Relaxed surfaces of TiGa2Ir3O12 (Cmmm)

Miller indices refer to the conventional cell with roughly a = 6.4 Å, b = 6.3 Å, c = 9.2 Å. A slab's termination, or an adsorbate's site, needn't be the most stable one. Unless it was free, the lattice is the bulk crystal's, which may come from another functional.

A (100) slab with O added as an adsorbate (8 Ga, 12 Ir, 49 O and 4 Ti atoms, net moment 0.5 μB), relaxed in RPBE with the first 51 atoms held:
73
Lattice="6.4779 0 0 0 9.3202 0 0 0 27.1115" pbc="T T F"
O 0 3.108 6.049
O 0 6.212 6.049
O 0 0 6.065
O 2.028 1.533 7.233
O 4.45 1.533 7.233
Ir 0 1.562 7.225
Ir 0 4.66 7.235
O 2.015 4.66 7.216
O 4.463 4.66 7.216
Ir 0 7.759 7.225
O 2.028 7.788 7.233
O 4.45 7.788 7.233
Ti 3.239 0 7.55
Ga 3.239 3.133 7.518
Ga 3.239 6.187 7.518
O 0 0 8.514
O 0 3.106 8.494
O 0 6.214 8.494
O 3.239 0 9.415
O 3.239 3.109 9.461
O 3.239 6.211 9.461
Ti 0 0 10.561
O 1.253 1.519 10.63
O 5.225 1.519 10.63
Ga 0 3.124 10.586
O 1.265 4.66 10.635
O 5.213 4.66 10.635
Ga 0 6.197 10.586
O 1.253 7.801 10.63
O 5.225 7.801 10.63
Ir 3.239 1.557 10.711
Ir 3.239 4.66 10.709
Ir 3.239 7.763 10.711
O 3.239 0 11.946
O 3.239 3.107 11.94
O 3.239 6.214 11.94
O 0 0 12.666
O 0 3.106 12.673
O 0 6.214 12.673
Ir 0 1.557 13.901
Ir 0 4.66 13.903
Ir 0 7.763 13.901
O 1.986 1.519 13.982
O 4.492 1.519 13.982
Ga 3.239 3.124 14.026
O 1.974 4.66 13.977
O 4.504 4.66 13.977
Ga 3.239 6.197 14.026
O 1.986 7.801 13.982
O 4.492 7.801 13.982
Ti 3.239 0 14.051
O 0 0 15.094
O 0 3.109 15.142
O 0 6.212 15.142
O 3.239 0 16.098
O 3.239 3.115 16.103
O 3.239 6.205 16.103
Ga 0 3.119 17.09
Ga 0 6.202 17.091
O 1.26 1.599 17.376
Ir 3.239 1.576 17.384
O 5.218 1.599 17.376
O 1.227 4.66 17.374
Ir 3.239 4.66 17.373
O 5.25 4.66 17.374
O 1.26 7.722 17.376
Ir 3.239 7.744 17.384
O 5.218 7.722 17.376
Ti 0 0 17.834
O 3.239 0 18.533
O 3.239 3.118 18.559
O 3.239 6.202 18.559
O 0 9.319 19.466

A (100) slab with Cl added as an adsorbate (1 Cl, 8 Ga, 12 Ir, 48 O and 4 Ti atoms, net moment 1 μB), relaxed in RPBE with the first 51 atoms held:
73
Lattice="6.4779 0 0 0 9.3202 0 0 0 27.1115" pbc="T T F"
O 0 3.108 6.049
O 0 6.212 6.049
O 0 0 6.065
O 2.028 1.533 7.233
O 4.45 1.533 7.233
Ir 0 1.562 7.225
Ir 0 4.66 7.235
O 2.015 4.66 7.216
O 4.463 4.66 7.216
Ir 0 7.759 7.225
O 2.028 7.788 7.233
O 4.45 7.788 7.233
Ti 3.239 0 7.55
Ga 3.239 3.133 7.518
Ga 3.239 6.187 7.518
O 0 0 8.514
O 0 3.106 8.494
O 0 6.214 8.494
O 3.239 0 9.415
O 3.239 3.109 9.461
O 3.239 6.211 9.461
Ti 0 0 10.561
O 1.253 1.519 10.63
O 5.225 1.519 10.63
Ga 0 3.124 10.586
O 1.265 4.66 10.635
O 5.213 4.66 10.635
Ga 0 6.197 10.586
O 1.253 7.801 10.63
O 5.225 7.801 10.63
Ir 3.239 1.557 10.711
Ir 3.239 4.66 10.709
Ir 3.239 7.763 10.711
O 3.239 0 11.946
O 3.239 3.107 11.94
O 3.239 6.214 11.94
O 0 0 12.666
O 0 3.106 12.673
O 0 6.214 12.673
Ir 0 1.557 13.901
Ir 0 4.66 13.903
Ir 0 7.763 13.901
O 1.986 1.519 13.982
O 4.492 1.519 13.982
Ga 3.239 3.124 14.026
O 1.974 4.66 13.977
O 4.504 4.66 13.977
Ga 3.239 6.197 14.026
O 1.986 7.801 13.982
O 4.492 7.801 13.982
Ti 3.239 0 14.051
O 0 0 15.135
O 0 3.111 15.14
O 0 6.209 15.14
O 3.239 0 16.078
O 3.239 3.114 16.099
O 3.239 6.206 16.099
Ga 0 3.128 17.073
Ga 0 6.192 17.073
O 1.229 1.553 17.329
O 5.249 1.552 17.328
O 1.229 7.768 17.329
O 5.249 7.768 17.328
Ir 3.239 1.56 17.358
O 1.224 4.66 17.373
Ir 3.239 4.66 17.365
O 5.254 4.66 17.373
Ir 3.239 7.76 17.358
Ti 0 0 17.559
O 3.239 0 18.522
O 3.239 3.108 18.537
O 3.239 6.212 18.537
Cl 6.477 0 19.803

A (100) slab with Cl added as an adsorbate (1 Cl, 8 Ga, 12 Ir, 48 O and 4 Ti atoms, net moment 1.2 μB), relaxed in RPBE with the first 51 atoms held:
73
Lattice="6.4779 0 0 0 9.3202 0 0 0 27.1115" pbc="T T F"
O 0 3.108 6.049
O 0 6.212 6.049
O 0 0 6.065
O 2.028 1.533 7.233
O 4.45 1.533 7.233
Ir 0 1.562 7.225
Ir 0 4.66 7.235
O 2.015 4.66 7.216
O 4.463 4.66 7.216
Ir 0 7.759 7.225
O 2.028 7.788 7.233
O 4.45 7.788 7.233
Ti 3.239 0 7.55
Ga 3.239 3.133 7.518
Ga 3.239 6.187 7.518
O 0 0 8.514
O 0 3.106 8.494
O 0 6.214 8.494
O 3.239 0 9.415
O 3.239 3.109 9.461
O 3.239 6.211 9.461
Ti 0 0 10.561
O 1.253 1.519 10.63
O 5.225 1.519 10.63
Ga 0 3.124 10.586
O 1.265 4.66 10.635
O 5.213 4.66 10.635
Ga 0 6.197 10.586
O 1.253 7.801 10.63
O 5.225 7.801 10.63
Ir 3.239 1.557 10.711
Ir 3.239 4.66 10.709
Ir 3.239 7.763 10.711
O 3.239 0 11.946
O 3.239 3.107 11.94
O 3.239 6.214 11.94
O 0 0 12.666
O 0 3.106 12.673
O 0 6.214 12.673
Ir 0 1.557 13.901
Ir 0 4.66 13.903
Ir 0 7.763 13.901
O 1.986 1.519 13.982
O 4.492 1.519 13.982
Ga 3.239 3.124 14.026
O 1.974 4.66 13.977
O 4.504 4.66 13.977
Ga 3.239 6.197 14.026
O 1.986 7.801 13.982
O 4.492 7.801 13.982
Ti 3.239 0 14.051
O 0 3.11 15.112
O 0 6.21 15.141
O 0 0.002 15.182
O 3.239 3.101 16.112
O 3.239 6.219 16.105
O 3.239 9.31 16.082
Ti 0 0.027 17.054
Ga 0 6.185 17.081
O 1.238 1.494 17.338
O 5.24 1.494 17.338
Ir 3.239 1.549 17.375
O 1.246 4.676 17.356
Ir 3.239 4.66 17.367
O 5.232 4.676 17.356
O 1.213 7.78 17.356
Ir 3.239 7.757 17.378
O 5.265 7.78 17.356
Ga 0 3.142 17.711
O 3.239 3.101 18.542
O 3.239 6.207 18.549
O 3.239 9.311 18.535
Cl 0 3.033 19.913

A (100) slab (8 Ga, 12 Ir, 48 O and 4 Ti atoms, net moment 0.2 μB), relaxed in RPBE with the first 51 atoms held:
72
Lattice="6.4779 0 0 0 9.3202 0 0 0 27.1115" pbc="T T F"
O 0 3.108 6.049
O 0 6.212 6.049
O 0 0 6.065
O 2.028 1.533 7.233
O 4.45 1.533 7.233
Ir 0 1.562 7.225
Ir 0 4.66 7.235
O 2.015 4.66 7.216
O 4.463 4.66 7.216
Ir 0 7.759 7.225
O 2.028 7.788 7.233
O 4.45 7.788 7.233
Ti 3.239 0 7.55
Ga 3.239 3.133 7.518
Ga 3.239 6.187 7.518
O 0 0 8.514
O 0 3.106 8.494
O 0 6.214 8.494
O 3.239 0 9.415
O 3.239 3.109 9.461
O 3.239 6.211 9.461
Ti 0 0 10.561
O 1.253 1.519 10.63
O 5.225 1.519 10.63
Ga 0 3.124 10.586
O 1.265 4.66 10.635
O 5.213 4.66 10.635
Ga 0 6.197 10.586
O 1.253 7.801 10.63
O 5.225 7.801 10.63
Ir 3.239 1.557 10.711
Ir 3.239 4.66 10.709
Ir 3.239 7.763 10.711
O 3.239 0 11.946
O 3.239 3.107 11.94
O 3.239 6.214 11.94
O 0 0 12.666
O 0 3.106 12.673
O 0 6.214 12.673
Ir 0 1.557 13.901
Ir 0 4.66 13.903
Ir 0 7.763 13.901
O 1.986 1.519 13.982
O 4.492 1.519 13.982
Ga 3.239 3.124 14.026
O 1.974 4.66 13.977
O 4.504 4.66 13.977
Ga 3.239 6.197 14.026
O 1.986 7.801 13.982
O 4.492 7.801 13.982
Ti 3.239 0 14.051
O 0 0 15.196
O 0 3.109 15.152
O 0 6.211 15.152
O 3.239 0 16.099
O 3.239 3.108 16.121
O 3.239 6.213 16.121
Ti 0 0 17.059
Ga 0 3.135 17.094
Ga 0 6.186 17.094
O 1.211 1.532 17.377
O 5.266 1.532 17.376
Ir 3.239 1.559 17.386
O 1.223 4.66 17.396
Ir 3.239 4.66 17.379
O 5.255 4.66 17.396
O 1.211 7.788 17.377
Ir 3.239 7.761 17.386
O 5.266 7.788 17.376
O 3.239 0 18.551
O 3.239 3.11 18.561
O 3.239 6.211 18.561
